Relaxed surfaces of Pd5Se4 (P21/c)

Miller indices refer to the conventional cell with roughly a = 6.7 Å, b = 4.7 Å, c = 11.2 Å, beta = 101.8°. A slab's termination, or an adsorbate's site, needn't be the most stable one. Unless it was free, the lattice is the bulk crystal's, which may come from another functional.

A (10-2) slab (20 Pd and 16 Se atoms), relaxed in RPBE:
36
Lattice="4.7235 0 0 0 15.737 0 0 0 22.4801" pbc="T T F"
Se 3.915 2.491 7.213
Se 3.17 10.36 7.213
Pd 0.611 4.514 7.438
Pd 1.751 12.382 7.438
Se 2.382 6.241 7.653
Se 4.704 14.109 7.653
Pd 0.636 0.773 8.329
Pd 1.726 8.642 8.329
Pd 2.188 2.978 8.917
Pd 0.174 10.846 8.917
Pd 3.752 5.178 9.482
Pd 3.334 13.047 9.482
Se 0.188 7.512 9.912
Se 2.174 15.381 9.912
Pd 3.825 1.437 10.44
Pd 3.261 9.305 10.44
Se 0.48 3.473 10.619
Se 1.881 11.341 10.619
Se 2.842 5.662 11.861
Se 4.243 13.531 11.861
Pd 1.463 7.698 12.04
Pd 0.899 15.567 12.04
Se 2.55 1.623 12.568
Se 4.536 9.491 12.568
Pd 1.39 3.956 12.998
Pd 0.972 11.825 12.998
Pd 4.55 6.157 13.563
Pd 2.536 14.026 13.563
Pd 4.087 0.493 14.151
Pd 2.998 8.361 14.151
Se 0.02 2.894 14.827
Se 2.342 10.762 14.827
Pd 2.972 4.621 15.042
Pd 4.113 12.489 15.042
Se 1.553 6.643 15.267
Se 0.809 14.512 15.267

A (10-2) slab with H added as an adsorbate (1 H, 40 Pd and 32 Se atoms), relaxed in RPBE with the first 36 atoms held:
73
Lattice="9.4471 0 0 0 15.737 0 0 0 22.4801" pbc="T T F"
Se 3.915 2.491 5.963
Se 8.639 2.491 5.963
Se 3.17 10.36 5.963
Se 7.894 10.36 5.963
Pd 0.611 4.514 6.188
Pd 5.334 4.514 6.188
Pd 1.751 12.382 6.188
Pd 6.475 12.382 6.188
Se 2.382 6.241 6.403
Se 7.105 6.241 6.403
Se 4.704 14.109 6.403
Se 9.427 14.109 6.403
Pd 0.636 0.773 7.079
Pd 5.36 0.773 7.079
Pd 1.726 8.642 7.079
Pd 6.449 8.642 7.079
Pd 2.188 2.978 7.667
Pd 6.911 2.978 7.667
Pd 0.174 10.846 7.667
Pd 4.897 10.846 7.667
Pd 3.752 5.178 8.232
Pd 8.475 5.178 8.232
Pd 3.334 13.047 8.232
Pd 8.057 13.047 8.232
Se 0.188 7.512 8.662
Se 4.911 7.512 8.662
Se 2.174 15.381 8.662
Se 6.898 15.381 8.662
Pd 3.825 1.437 9.19
Pd 8.548 1.437 9.19
Pd 3.261 9.305 9.19
Pd 7.984 9.305 9.19
Se 0.48 3.473 9.369
Se 5.204 3.473 9.369
Se 1.881 11.341 9.369
Se 6.605 11.341 9.369
Se 2.846 5.659 10.606
Se 7.58 5.65 10.611
Se 4.23 13.536 10.625
Se 8.966 13.537 10.608
Pd 1.469 7.693 10.786
Pd 6.213 7.679 10.778
Pd 0.903 15.566 10.794
Pd 5.609 15.578 10.778
Se 2.547 1.628 11.317
Se 7.278 1.622 11.318
Se 4.578 9.465 11.295
Se 9.255 9.494 11.324
Pd 6.129 3.947 11.743
Pd 1.389 3.962 11.743
Pd 5.7 11.845 11.754
Pd 0.917 11.868 11.783
Pd 4.569 6.122 12.299
Pd 9.279 6.161 12.317
Pd 7.257 14.071 12.286
Pd 2.535 14.042 12.353
Pd 4.094 0.516 12.9
Pd 8.821 0.519 12.906
Pd 3.05 8.275 12.883
Pd 7.715 8.371 12.904
Se 2.479 10.763 13.527
Se 0.039 2.912 13.587
Se 4.767 2.905 13.586
Se 7.055 10.792 13.595
Pd 2.973 4.607 13.79
Pd 7.698 4.62 13.793
Pd 8.778 12.563 13.812
Pd 4.199 12.596 13.868
Se 1.56 6.626 14.027
Se 6.277 6.641 14.013
Se 5.585 14.596 14.026
Se 0.798 14.545 14.052
H 1.593 10.817 14.734

A (10-2) slab with H added as an adsorbate (1 H, 40 Pd and 32 Se atoms), relaxed in RPBE with the first 36 atoms held:
73
Lattice="9.4471 0 0 0 15.737 0 0 0 22.4801" pbc="T T F"
Se 3.915 2.491 5.963
Se 8.639 2.491 5.963
Se 3.17 10.36 5.963
Se 7.894 10.36 5.963
Pd 0.611 4.514 6.188
Pd 5.334 4.514 6.188
Pd 1.751 12.382 6.188
Pd 6.475 12.382 6.188
Se 2.382 6.241 6.403
Se 7.105 6.241 6.403
Se 4.704 14.109 6.403
Se 9.427 14.109 6.403
Pd 0.636 0.773 7.079
Pd 5.36 0.773 7.079
Pd 1.726 8.642 7.079
Pd 6.449 8.642 7.079
Pd 2.188 2.978 7.667
Pd 6.911 2.978 7.667
Pd 0.174 10.846 7.667
Pd 4.897 10.846 7.667
Pd 3.752 5.178 8.232
Pd 8.475 5.178 8.232
Pd 3.334 13.047 8.232
Pd 8.057 13.047 8.232
Se 0.188 7.512 8.662
Se 4.911 7.512 8.662
Se 2.174 15.381 8.662
Se 6.898 15.381 8.662
Pd 3.825 1.437 9.19
Pd 8.548 1.437 9.19
Pd 3.261 9.305 9.19
Pd 7.984 9.305 9.19
Se 0.48 3.473 9.369
Se 5.204 3.473 9.369
Se 1.881 11.341 9.369
Se 6.605 11.341 9.369
Se 2.836 5.652 10.633
Se 7.559 5.656 10.612
Se 4.24 13.528 10.609
Se 8.967 13.527 10.606
Pd 1.475 7.709 10.783
Pd 6.173 7.689 10.8
Pd 0.896 15.562 10.788
Pd 5.624 15.559 10.79
Se 2.55 1.611 11.322
Se 7.276 1.609 11.322
Se 4.535 9.498 11.313
Se 9.26 9.499 11.321
Pd 6.113 3.945 11.745
Pd 0.972 11.83 11.747
Pd 1.386 3.934 11.767
Pd 5.693 11.839 11.753
Pd 4.547 6.138 12.343
Pd 9.226 6.156 12.318
Pd 2.537 14.03 12.313
Pd 7.27 14.025 12.315
Pd 4.095 0.494 12.904
Pd 8.816 0.484 12.909
Pd 3.059 8.417 12.911
Pd 7.706 8.38 12.908
Se 0.006 2.873 13.598
Se 4.77 2.874 13.592
Se 2.328 10.804 13.608
Se 7.074 10.781 13.577
Pd 7.679 4.597 13.8
Pd 4.116 12.514 13.802
Pd 8.855 12.496 13.797
Pd 2.999 4.534 13.857
Se 1.603 6.614 13.971
Se 6.289 6.643 14.031
Se 0.822 14.519 14.03
Se 5.549 14.522 14.021
H 1.033 6.885 15.333

A (10-2) slab with S added as an adsorbate (40 Pd, 1 S and 32 Se atoms), relaxed in RPBE with the first 36 atoms held:
73
Lattice="9.4471 0 0 0 15.737 0 0 0 22.4801" pbc="T T F"
Se 3.915 2.491 5.963
Se 8.639 2.491 5.963
Se 3.17 10.36 5.963
Se 7.894 10.36 5.963
Pd 0.611 4.514 6.188
Pd 5.334 4.514 6.188
Pd 1.751 12.382 6.188
Pd 6.475 12.382 6.188
Se 2.382 6.241 6.403
Se 7.105 6.241 6.403
Se 4.704 14.109 6.403
Se 9.427 14.109 6.403
Pd 0.636 0.773 7.079
Pd 5.36 0.773 7.079
Pd 1.726 8.642 7.079
Pd 6.449 8.642 7.079
Pd 2.188 2.978 7.667
Pd 6.911 2.978 7.667
Pd 0.174 10.846 7.667
Pd 4.897 10.846 7.667
Pd 3.752 5.178 8.232
Pd 8.475 5.178 8.232
Pd 3.334 13.047 8.232
Pd 8.057 13.047 8.232
Se 0.188 7.512 8.662
Se 4.911 7.512 8.662
Se 2.174 15.381 8.662
Se 6.898 15.381 8.662
Pd 3.825 1.437 9.19
Pd 8.548 1.437 9.19
Pd 3.261 9.305 9.19
Pd 7.984 9.305 9.19
Se 0.48 3.473 9.369
Se 5.204 3.473 9.369
Se 1.881 11.341 9.369
Se 6.605 11.341 9.369
Se 2.841 5.658 10.63
Se 7.565 5.667 10.608
Se 4.243 13.526 10.605
Se 8.962 13.525 10.606
Pd 1.469 7.706 10.788
Pd 6.187 7.696 10.786
Pd 0.895 15.555 10.782
Pd 5.612 15.556 10.786
Se 2.557 1.607 11.329
Se 7.259 1.605 11.314
Se 4.545 9.489 11.308
Se 9.267 9.498 11.318
Pd 1.39 3.97 11.742
Pd 6.103 3.976 11.748
Pd 0.977 11.833 11.74
Pd 5.684 11.813 11.743
Pd 9.264 6.184 12.311
Pd 2.54 14.025 12.312
Pd 7.24 13.985 12.302
Pd 4.529 6.154 12.354
Pd 8.786 0.4 12.889
Pd 4.103 0.496 12.911
Pd 3.004 8.364 12.9
Pd 7.716 8.383 12.897
Se 9.366 2.879 13.529
Se 4.808 2.919 13.597
Se 2.324 10.767 13.577
Se 7.036 10.762 13.587
Pd 2.948 4.617 13.841
Pd 7.652 4.693 13.845
Pd 4.111 12.48 13.792
Pd 8.834 12.462 13.783
Se 1.538 6.699 14.014
Se 6.241 6.713 14.037
Se 0.815 14.467 14.027
Se 5.534 14.498 14.019
S 1.514 3.232 15.049
